Relaxed structures: ZrOHI

Hydrostatic pressure was applied to ZrOHI. The atoms and the lattice relaxed at each pressure.

ZrOHI (R-3m), relaxed in LDA (VASP):
{"group": "R-3m", "cell": {"a": 3.588, "c": 32.661}, "sites": [["H", "6c", 0, 0, 0.4471], ["I", "6c", 0, 0, 0.2795], ["O", "6c", 0, 0, 0.1877], ["Zr", "6c", 0, 0, 0.1225]]}

ZrOHI (R-3m), relaxed in r2SCAN+D3(BJ)-ATM (our DFT code):
{"group": "R-3m", "cell": {"a": 3.646, "c": 33.422}, "sites": [["H", "6c", 0, 0, 0.4496], ["I", "6c", 0, 0, 0.2781], ["O", "6c", 0, 0, 0.1871], ["Zr", "6c", 0, 0, 0.1235]]}

ZrOHI (R-3m), at 2 GPa, relaxed in r2SCAN+D3(BJ) (our DFT code):
{"group": "R-3m", "cell": {"a": 3.617, "c": 32.441}, "sites": [["H", "6c", 0, 0, 0.4476], ["I", "6c", 0, 0, 0.2811], ["O", "6c", 0, 0, 0.1878], ["Zr", "6c", 0, 0, 0.1221]]}

ZrOHI (R-3m), at 2 GPa, relaxed in rVV10 (our DFT code):
{"group": "R-3m", "cell": {"a": 3.659, "c": 32.727}, "sites": [["H", "6c", 0, 0, 0.447], ["I", "6c", 0, 0, 0.282], ["O", "6c", 0, 0, 0.188], ["Zr", "6c", 0, 0, 0.1219]]}

ZrOHI (R-3m), at 2 GPa, relaxed in LDA (VASP):
{"group": "R-3m", "cell": {"a": 3.566, "c": 31.899}, "sites": [["H", "6c", 0, 0, 0.4454], ["I", "6c", 0, 0, 0.2819], ["O", "6c", 0, 0, 0.1882], ["Zr", "6c", 0, 0, 0.1214]]}

ZrOHI (R-3m), at 2 GPa, relaxed in r2SCAN+D3(BJ)-ATM (our DFT code):
{"group": "R-3m", "cell": {"a": 3.621, "c": 32.548}, "sites": [["H", "6c", 0, 0, 0.4479], ["I", "6c", 0, 0, 0.2808], ["O", "6c", 0, 0, 0.1877], ["Zr", "6c", 0, 0, 0.1223]]}

ZrOHI (R-3m), at 2 GPa, relaxed in HSE06+D3(BJ) (our DFT code):
{"group": "R-3m", "cell": {"a": 3.566, "c": 31.741}, "sites": [["H", "6c", 0, 0, 0.4456], ["I", "6c", 0, 0, 0.2825], ["O", "6c", 0, 0, 0.1883], ["Zr", "6c", 0, 0, 0.1211]]}

ZrOHI (R-3m), at 4 GPa, relaxed in r2SCAN+D3(BJ) (our DFT code):
{"group": "R-3m", "cell": {"a": 3.595, "c": 31.972}, "sites": [["H", "6c", 0, 0, 0.4465], ["I", "6c", 0, 0, 0.2825], ["O", "6c", 0, 0, 0.1881], ["Zr", "6c", 0, 0, 0.1213]]}

ZrOHI (R-3m), at 4 GPa, relaxed in rVV10 (our DFT code):
{"group": "R-3m", "cell": {"a": 3.636, "c": 32.276}, "sites": [["H", "6c", 0, 0, 0.446], ["I", "6c", 0, 0, 0.2832], ["O", "6c", 0, 0, 0.1883], ["Zr", "6c", 0, 0, 0.1212]]}

ZrOHI (R-3m), at 4 GPa, relaxed in LDA (VASP):
{"group": "R-3m", "cell": {"a": 3.546, "c": 31.457}, "sites": [["H", "6c", 0, 0, 0.4444], ["I", "6c", 0, 0, 0.2833], ["O", "6c", 0, 0, 0.1885], ["Zr", "6c", 0, 0, 0.1206]]}

ZrOHI (R-3m), at 4 GPa, relaxed in r2SCAN+D3(BJ)-ATM (our DFT code):
{"group": "R-3m", "cell": {"a": 3.599, "c": 32.05}, "sites": [["H", "6c", 0, 0, 0.4467], ["I", "6c", 0, 0, 0.2823], ["O", "6c", 0, 0, 0.188], ["Zr", "6c", 0, 0, 0.1215]]}

ZrOHI (R-3m), at 4 GPa, relaxed in HSE06+D3(BJ) (our DFT code):
{"group": "R-3m", "cell": {"a": 3.546, "c": 31.359}, "sites": [["H", "6c", 0, 0, 0.4446], ["I", "6c", 0, 0, 0.2837], ["O", "6c", 0, 0, 0.1885], ["Zr", "6c", 0, 0, 0.1205]]}

ZrOHI (R-3m), at 8 GPa, relaxed in r2SCAN+D3(BJ) (our DFT code):
{"group": "R-3m", "cell": {"a": 3.557, "c": 31.338}, "sites": [["H", "6c", 0, 0, 0.4449], ["I", "6c", 0, 0, 0.2842], ["O", "6c", 0, 0, 0.1885], ["Zr", "6c", 0, 0, 0.1203]]}

ZrOHI (R-3m), at 8 GPa, relaxed in rVV10 (our DFT code):
{"group": "R-3m", "cell": {"a": 3.595, "c": 31.653}, "sites": [["H", "6c", 0, 0, 0.4444], ["I", "6c", 0, 0, 0.2849], ["O", "6c", 0, 0, 0.1887], ["Zr", "6c", 0, 0, 0.1201]]}

ZrOHI (R-3m), at 8 GPa, relaxed in LDA (VASP):
{"group": "R-3m", "cell": {"a": 3.512, "c": 30.87}, "sites": [["H", "6c", 0, 0, 0.4428], ["I", "6c", 0, 0, 0.2849], ["O", "6c", 0, 0, 0.1888], ["Zr", "6c", 0, 0, 0.1197]]}

ZrOHI (R-3m), at 8 GPa, relaxed in r2SCAN+D3(BJ)-ATM (our DFT code):
{"group": "R-3m", "cell": {"a": 3.561, "c": 31.397}, "sites": [["H", "6c", 0, 0, 0.4451], ["I", "6c", 0, 0, 0.2841], ["O", "6c", 0, 0, 0.1885], ["Zr", "6c", 0, 0, 0.1204]]}

ZrOHI (R-3m), at 8 GPa, relaxed in HSE06+D3(BJ) (our DFT code):
{"group": "R-3m", "cell": {"a": 3.511, "c": 30.813}, "sites": [["H", "6c", 0, 0, 0.4432], ["I", "6c", 0, 0, 0.2852], ["O", "6c", 0, 0, 0.1889], ["Zr", "6c", 0, 0, 0.1196]]}
